Relaxed structures: P-3m1 ZrTe2(0001) on Pmc21 AlInN2(100) [wurtzite (11-20)]

9 cells of ZrTe2(0001) on 4 of AlInN2(100), with [2-1-10] along [010]; the film is strained by +3.6% and −3.7% in the plane and +0.1% along its normal. The learned potential PET-MAD placed the film on the substrate, for up to three pairs of terminations. DFT then relaxed up to 6 Å on each side of the interface, with the rest of the substrate held and the rest of the film rigid, and the same atoms of each slab alone.

The interface (48 Al, 48 In, 96 N, 36 Te and 18 Zr atoms), relaxed in r2SCAN+rVV10:
246
Lattice="0 11.5243 0 -10.7364 -5.7621 0 0 0 44.8" pbc="T T F"
N -8.913 -3.666 6.767
N -6.229 -2.094 6.766
N -8.913 2.096 6.767
N -3.545 2.096 6.767
N -6.229 3.668 6.766
N -0.86 3.668 6.766
N -3.545 7.858 6.767
N -0.86 9.431 6.766
Al -10.662 -3.586 7.081
Al -7.977 -2.174 7.081
Al -10.662 2.176 7.081
Al -5.294 2.176 7.081
Al -7.977 3.588 7.081
Al -2.609 3.588 7.081
Al -5.294 7.938 7.081
Al -2.609 9.351 7.081
In -5.394 -0.973 8.353
In -8.078 0.976 8.352
In -2.71 0.975 8.352
In -5.394 4.79 8.353
In -0.026 4.789 8.353
In -8.078 6.738 8.352
In -2.71 6.738 8.352
In -0.026 10.552 8.353
N -8.587 -1.091 8.475
N -3.219 -1.091 8.475
N -5.904 1.093 8.474
N -0.536 1.093 8.474
N -8.587 4.671 8.475
N -3.219 4.671 8.475
N -5.904 6.856 8.474
N -0.536 6.856 8.474
Al -10.721 -3.793 10.11
N -8.835 -3.678 10.062
N -6.149 -2.083 10.061
Al -8.036 -1.968 10.11
Al -10.721 1.969 10.11
Al -5.353 1.969 10.11
N -8.835 2.084 10.062
N -3.467 2.084 10.062
N -6.149 3.679 10.061
N -0.781 3.679 10.061
Al -8.036 3.794 10.11
Al -2.668 3.794 10.11
Al -5.353 7.731 10.11
N -3.467 7.846 10.062
N -0.781 9.441 10.061
Al -2.668 9.556 10.11
N -8.551 -1.093 11.723
N -3.183 -1.093 11.723
In -10.732 -1.014 11.723
In -5.364 -1.014 11.723
In -8.048 1.014 11.723
In -2.68 1.014 11.723
N -5.867 1.093 11.723
N -0.499 1.093 11.723
In -10.732 4.749 11.723
N -8.551 4.669 11.723
In -5.364 4.748 11.723
N -3.183 4.669 11.723
In -8.048 6.776 11.723
In -2.68 6.776 11.723
N -5.867 6.855 11.723
N -0.499 6.855 11.723
Al -10.725 -3.805 13.367
N -8.849 -3.653 13.367
N -6.165 -2.109 13.367
Al -8.041 -1.957 13.367
Al -10.725 1.957 13.367
Al -5.357 1.957 13.367
N -8.849 2.109 13.367
N -3.481 2.109 13.367
N -6.165 3.653 13.367
N -0.796 3.653 13.367
Al -8.041 3.805 13.367
Al -2.673 3.805 13.367
Al -5.357 7.719 13.367
N -3.481 7.871 13.367
N -0.796 9.415 13.367
Al -2.673 9.568 13.367
N -8.551 -1.093 15.011
N -3.183 -1.093 15.011
In -10.732 -1.014 15.011
In -5.364 -1.014 15.011
In -8.048 1.014 15.011
In -2.68 1.014 15.011
N -5.867 1.093 15.011
N -0.499 1.093 15.011
In -10.732 4.749 15.011
N -8.551 4.669 15.011
In -5.364 4.748 15.011
N -3.183 4.669 15.011
In -8.048 6.776 15.011
In -2.68 6.776 15.011
N -5.867 6.855 15.011
N -0.499 6.855 15.011
Al -10.725 -3.805 16.655
N -8.849 -3.653 16.655
N -6.165 -2.109 16.655
Al -8.041 -1.957 16.655
Al -10.725 1.957 16.655
Al -5.357 1.957 16.655
N -8.849 2.109 16.655
N -3.481 2.109 16.655
N -6.165 3.653 16.655
N -0.796 3.653 16.655
Al -8.041 3.805 16.655
Al -2.673 3.805 16.655
Al -5.357 7.719 16.655
N -3.481 7.871 16.655
N -0.796 9.415 16.655
Al -2.673 9.568 16.655
N -8.551 -1.093 18.299
N -3.183 -1.093 18.299
In -10.732 -1.014 18.299
In -5.364 -1.014 18.299
In -8.048 1.014 18.299
In -2.68 1.014 18.299
N -5.867 1.093 18.299
N -0.499 1.093 18.299
In -10.732 4.749 18.299
N -8.551 4.669 18.299
In -5.364 4.748 18.299
N -3.183 4.669 18.299
In -8.048 6.776 18.299
In -2.68 6.776 18.299
N -5.867 6.855 18.299
N -0.499 6.855 18.299
Al -10.725 -3.805 19.943
N -8.849 -3.653 19.943
N -6.165 -2.109 19.943
Al -8.041 -1.957 19.943
Al -10.725 1.957 19.943
Al -5.357 1.957 19.943
N -8.849 2.109 19.943
N -3.481 2.109 19.943
N -6.165 3.653 19.943
N -0.796 3.653 19.943
Al -8.041 3.805 19.943
Al -2.673 3.805 19.943
Al -5.357 7.719 19.943
N -3.481 7.871 19.943
N -0.796 9.415 19.943
Al -2.673 9.568 19.943
N -8.561 -1.09 21.56
N -3.198 -1.095 21.562
In -5.383 -1.015 21.595
In -8.07 1.019 21.6
In -2.695 1.009 21.597
N -5.888 1.089 21.558
N -0.514 1.089 21.56
N -8.567 4.664 21.57
In -5.387 4.745 21.597
N -3.204 4.678 21.553
In -0.007 4.756 21.598
In -8.065 6.772 21.6
In -2.694 6.781 21.595
N -5.881 6.852 21.559
N -0.511 6.862 21.571
In -0.011 10.507 21.596
Al -8.081 -1.952 23.224
Al -5.398 1.936 23.222
Al -0.028 1.962 23.215
N -3.526 2.128 23.241
N -0.829 3.657 23.249
Al -8.094 3.825 23.248
Al -2.705 3.815 23.205
Al -5.389 7.698 23.226
Al -0.027 7.7 23.25
Al -2.696 9.592 23.231
N -8.882 -3.652 23.262
N -6.196 -2.126 23.267
N -8.886 2.119 23.287
N -6.219 3.63 23.266
N -3.509 7.892 23.27
N -0.82 9.404 23.274
N -8.656 -1.064 24.749
In -5.312 -0.965 24.804
N -3.224 -1 24.758
In -8.012 0.919 24.799
N -5.937 1.025 24.758
In -2.698 1.026 24.85
N -0.621 1.097 24.754
N -3.263 4.682 24.755
N -8.674 4.76 24.773
In -5.332 4.795 24.788
In -2.681 6.686 24.802
N -5.935 6.785 24.752
N -0.601 6.771 24.775
In -0.02 10.616 24.816
In -10.731 -1.009 24.873
In -8.017 6.757 24.852
Te -7.822 -3.717 27.734
Te -4.218 -1.831 27.746
Te -4.195 2.021 27.671
Te -7.786 3.948 27.711
Te -0.638 3.927 27.729
Te -0.605 7.782 27.739
Te -7.817 0.102 27.809
Te -0.627 0.081 27.803
Te -4.213 5.899 27.775
Zr -10.14 -3.753 29.549
Zr -6.553 -1.824 29.537
Zr -10.163 0.135 29.542
Zr -2.99 0.089 29.508
Zr -6.539 2.044 29.501
Zr -10.104 3.915 29.531
Zr -2.98 3.944 29.507
Zr -6.576 5.845 29.507
Zr -2.952 7.802 29.522
Te -8.901 -1.824 31.287
Te -5.321 0.114 31.278
Te -8.872 2.013 31.304
Te -1.746 2.025 31.271
Te -5.298 3.944 31.268
Te -8.888 5.858 31.297
Te -1.756 5.851 31.291
Te -5.328 7.771 31.285
Te -1.746 9.715 31.3
Te -7.658 -3.741 34.484
Te -4.079 -1.82 34.484
Te -7.658 0.1 34.484
Te -0.5 0.1 34.484
Te -4.079 2.021 34.484
Te -7.658 3.942 34.484
Te -0.5 3.942 34.484
Te -4.079 5.862 34.484
Te -0.5 7.783 34.484
Zr -9.999 -3.754 36.247
Zr -6.42 -1.833 36.247
Zr -9.999 0.087 36.247
Zr -2.841 0.087 36.247
Zr -6.42 2.008 36.247
Zr -9.999 3.929 36.247
Zr -2.841 3.929 36.247
Zr -6.42 5.85 36.247
Zr -2.841 7.77 36.247
Te -8.763 -1.825 38.018
Te -5.184 0.096 38.018
Te -8.763 2.017 38.018
Te -1.605 2.017 38.018
Te -5.184 3.938 38.018
Te -8.763 5.858 38.018
Te -1.605 5.858 38.018
Te -5.184 7.779 38.018
Te -1.605 9.7 38.018

The strained slab of P-3m1 ZrTe2(0001) alone (36 Te and 18 Zr atoms), relaxed in r2SCAN+rVV10:
54
Lattice="0 11.5243 0 -10.7364 -5.7621 0 0 0 24" pbc="T T F"
Te -7.786 -3.731 6.843
Te -4.207 -1.81 6.843
Te -7.786 0.111 6.843
Te -0.628 0.111 6.843
Te -4.208 2.032 6.843
Te -7.786 3.952 6.843
Te -0.629 3.952 6.843
Te -4.208 5.873 6.843
Te -0.629 7.794 6.843
Zr -10.128 -3.739 8.613
Zr -6.551 -1.819 8.614
Zr -10.128 0.104 8.613
Zr -2.97 0.1 8.613
Zr -6.547 2.023 8.613
Zr -10.127 3.944 8.614
Zr -2.968 3.942 8.613
Zr -6.549 5.863 8.614
Zr -2.972 7.784 8.613
Te -8.891 -1.806 10.377
Te -5.313 0.115 10.377
Te -8.892 2.035 10.377
Te -1.734 2.036 10.377
Te -5.313 3.956 10.377
Te -8.892 5.877 10.377
Te -1.734 5.877 10.377
Te -5.312 7.797 10.377
Te -1.734 9.718 10.377
Te -7.649 -3.733 13.623
Te -4.07 -1.813 13.623
Te -7.649 0.108 13.623
Te -0.491 0.108 13.623
Te -4.07 2.029 13.623
Te -7.649 3.949 13.623
Te -0.491 3.949 13.623
Te -4.07 5.87 13.623
Te -0.491 7.791 13.623
Zr -9.99 -3.746 15.386
Zr -6.411 -1.826 15.386
Zr -9.99 0.095 15.386
Zr -2.832 0.095 15.386
Zr -6.411 2.016 15.386
Zr -9.99 3.936 15.386
Zr -2.832 3.937 15.386
Zr -6.411 5.857 15.386
Zr -2.832 7.778 15.386
Te -8.754 -1.817 17.157
Te -5.175 0.104 17.157
Te -8.754 2.024 17.157
Te -1.596 2.025 17.157
Te -5.175 3.945 17.157
Te -8.754 5.866 17.157
Te -1.596 5.866 17.157
Te -5.175 7.787 17.157
Te -1.596 9.707 17.157

The interface (48 Al, 48 In, 96 N, 36 Te and 18 Zr atoms), relaxed in r2SCAN+rVV10:
246
Lattice="0 11.5243 0 -10.7364 -5.7621 0 0 0 44.8" pbc="T T F"
N -5.925 1.071 6.849
N -0.557 1.071 6.849
N -5.925 6.833 6.849
N -0.557 6.833 6.849
N -8.611 -1.067 6.851
N -3.243 -1.067 6.851
In -10.666 -0.911 6.888
In -5.298 -0.911 6.888
In -7.981 0.915 6.891
In -2.613 0.914 6.891
N -8.611 4.695 6.851
N -3.243 4.695 6.851
In -10.666 4.851 6.888
In -5.298 4.851 6.888
In -7.981 6.677 6.891
In -2.613 6.677 6.891
N -8.867 -3.649 8.394
N -6.182 -2.109 8.393
Al -8.063 -1.949 8.41
Al -5.379 1.952 8.41
Al -0.011 1.952 8.41
N -8.867 2.113 8.394
N -3.499 2.113 8.394
N -6.182 3.653 8.393
N -0.814 3.653 8.393
Al -8.063 3.813 8.41
Al -2.695 3.814 8.41
Al -5.379 7.714 8.41
Al -0.011 7.714 8.41
N -3.499 7.875 8.394
N -0.814 9.415 8.393
Al -2.695 9.576 8.41
N -8.561 -1.093 10.078
N -3.193 -1.093 10.078
In -5.377 -1.009 10.074
In -8.062 1.01 10.073
In -2.693 1.01 10.073
N -5.878 1.095 10.077
N -0.51 1.095 10.077
N -8.561 4.669 10.078
N -3.193 4.669 10.078
In -5.377 4.753 10.074
In -0.009 4.753 10.074
In -8.062 6.772 10.073
In -2.693 6.772 10.073
N -5.878 6.857 10.077
N -0.51 6.857 10.077
In -0.009 10.515 10.074
Al -10.725 -3.805 11.709
N -8.849 -3.653 11.709
N -6.165 -2.109 11.709
Al -8.041 -1.957 11.709
Al -10.725 1.957 11.709
Al -5.357 1.957 11.709
N -8.849 2.109 11.709
N -3.481 2.109 11.709
N -6.165 3.653 11.709
N -0.796 3.653 11.709
Al -8.041 3.805 11.709
Al -2.673 3.805 11.709
Al -5.357 7.719 11.709
N -3.481 7.871 11.709
N -0.796 9.415 11.709
Al -2.673 9.568 11.709
N -8.551 -1.093 13.353
N -3.183 -1.093 13.353
In -10.732 -1.014 13.353
In -5.364 -1.014 13.353
In -8.048 1.014 13.353
In -2.68 1.014 13.353
N -5.867 1.093 13.353
N -0.499 1.093 13.353
In -10.732 4.749 13.353
N -8.551 4.669 13.353
In -5.364 4.748 13.353
N -3.183 4.669 13.353
In -8.048 6.776 13.353
In -2.68 6.776 13.353
N -5.867 6.855 13.353
N -0.499 6.855 13.353
Al -10.725 -3.805 14.997
N -8.849 -3.653 14.997
N -6.165 -2.109 14.997
Al -8.041 -1.957 14.997
Al -10.725 1.957 14.997
Al -5.357 1.957 14.997
N -8.849 2.109 14.997
N -3.481 2.109 14.997
N -6.165 3.653 14.997
N -0.796 3.653 14.997
Al -8.041 3.805 14.997
Al -2.673 3.805 14.997
Al -5.357 7.719 14.997
N -3.481 7.871 14.997
N -0.796 9.415 14.997
Al -2.673 9.568 14.997
N -8.551 -1.093 16.641
N -3.183 -1.093 16.641
In -10.732 -1.014 16.641
In -5.364 -1.014 16.641
In -8.048 1.014 16.641
In -2.68 1.014 16.641
N -5.867 1.093 16.641
N -0.499 1.093 16.641
In -10.732 4.749 16.641
N -8.551 4.669 16.641
In -5.364 4.748 16.641
N -3.183 4.669 16.641
In -8.048 6.776 16.641
In -2.68 6.776 16.641
N -5.867 6.855 16.641
N -0.499 6.855 16.641
Al -10.725 -3.805 18.285
N -8.849 -3.653 18.285
N -6.165 -2.109 18.285
Al -8.041 -1.957 18.285
Al -10.725 1.957 18.285
Al -5.357 1.957 18.285
N -8.849 2.109 18.285
N -3.481 2.109 18.285
N -6.165 3.653 18.285
N -0.796 3.653 18.285
Al -8.041 3.805 18.285
Al -2.673 3.805 18.285
Al -5.357 7.719 18.285
N -3.481 7.871 18.285
N -0.796 9.415 18.285
Al -2.673 9.568 18.285
N -8.551 -1.093 19.929
N -3.183 -1.093 19.929
In -10.732 -1.014 19.929
In -5.364 -1.014 19.929
In -8.048 1.014 19.929
In -2.68 1.014 19.929
N -5.867 1.093 19.929
N -0.499 1.093 19.929
In -10.732 4.749 19.929
N -8.551 4.669 19.929
In -5.364 4.748 19.929
N -3.183 4.669 19.929
In -8.048 6.776 19.929
In -2.68 6.776 19.929
N -5.867 6.855 19.929
N -0.499 6.855 19.929
Al -10.717 1.967 21.539
Al -5.356 1.965 21.541
Al -2.669 3.792 21.54
Al -2.673 9.553 21.535
Al -10.723 -3.787 21.555
N -8.838 -3.671 21.59
N -6.155 -2.092 21.589
Al -8.038 -1.967 21.56
N -8.834 2.088 21.596
N -3.473 2.091 21.584
N -6.151 3.669 21.587
N -0.784 3.679 21.591
Al -8.033 3.793 21.551
Al -5.354 7.729 21.554
N -3.47 7.849 21.584
N -0.786 9.433 21.587
N -8.566 -1.096 23.216
N -3.232 -1.085 23.15
N -5.905 1.076 23.169
N -0.539 1.104 23.185
N -8.568 4.679 23.179
N -3.224 4.666 23.168
N -0.524 6.845 23.164
N -5.885 6.853 23.198
In -5.405 -1 23.306
In -8.074 0.992 23.311
In -2.703 0.974 23.279
In -10.733 4.811 23.262
In -5.396 4.778 23.293
In -0.002 4.766 23.303
In -2.694 6.729 23.273
In -8.063 6.755 23.296
Al -2.611 9.384 24.54
Al -5.292 2.145 24.562
Al -10.681 2.175 24.55
Al -2.615 3.597 24.567
Al -7.997 3.662 24.647
Al -5.272 7.892 24.639
Al -10.703 -3.646 24.669
Al -7.989 -2.169 24.66
N -0.853 9.459 24.838
N -8.928 -3.688 24.876
N -6.215 -2.129 24.896
N -8.931 2.138 24.879
N -3.537 2.09 24.867
N -6.226 3.64 24.871
N -0.863 3.664 24.875
N -3.494 7.867 24.853
Te -4.679 -0.481 27.647
Te -1.062 1.434 27.61
Te -8.264 5.261 27.605
Te -8.262 -2.343 27.716
Te -4.683 3.388 27.734
Te -1.086 5.316 27.688
Te -4.721 7.196 27.69
Te -8.247 1.431 27.762
Te -1.103 9.1 27.775
Zr -10.61 -2.377 29.445
Zr -3.42 1.448 29.428
Zr -10.596 5.261 29.445
Zr -7.061 7.194 29.439
Zr -6.994 -0.46 29.51
Zr -10.589 1.441 29.512
Zr -7.017 3.345 29.473
Zr -3.445 5.298 29.462
Zr -3.459 9.13 29.453
Te -9.373 -4.322 31.198
Te -5.792 -2.423 31.227
Te -2.203 -0.464 31.202
Te -5.731 1.456 31.235
Te -9.351 3.386 31.247
Te -2.192 3.356 31.204
Te -5.805 5.301 31.224
Te -9.367 -0.499 31.259
Te -2.24 7.206 31.252
Te -8.126 -2.397 34.425
Te -4.547 -0.476 34.425
Te -8.126 1.444 34.425
Te -0.968 1.444 34.425
Te -4.547 3.365 34.425
Te -8.126 5.286 34.425
Te -0.968 5.286 34.425
Te -4.547 7.207 34.425
Te -0.968 9.127 34.425
Zr -10.466 -2.41 36.189
Zr -6.888 -0.489 36.189
Zr -10.466 1.431 36.189
Zr -3.309 1.431 36.189
Zr -6.888 3.352 36.189
Zr -10.466 5.273 36.189
Zr -3.309 5.273 36.189
Zr -6.888 7.194 36.189
Zr -3.309 9.114 36.189
Te -9.23 -4.322 37.96
Te -5.651 -2.401 37.96
Te -9.23 -0.48 37.96
Te -2.073 -0.48 37.96
Te -5.651 1.44 37.96
Te -9.23 3.361 37.96
Te -2.073 3.361 37.96
Te -5.651 5.282 37.96
Te -2.073 7.202 37.96
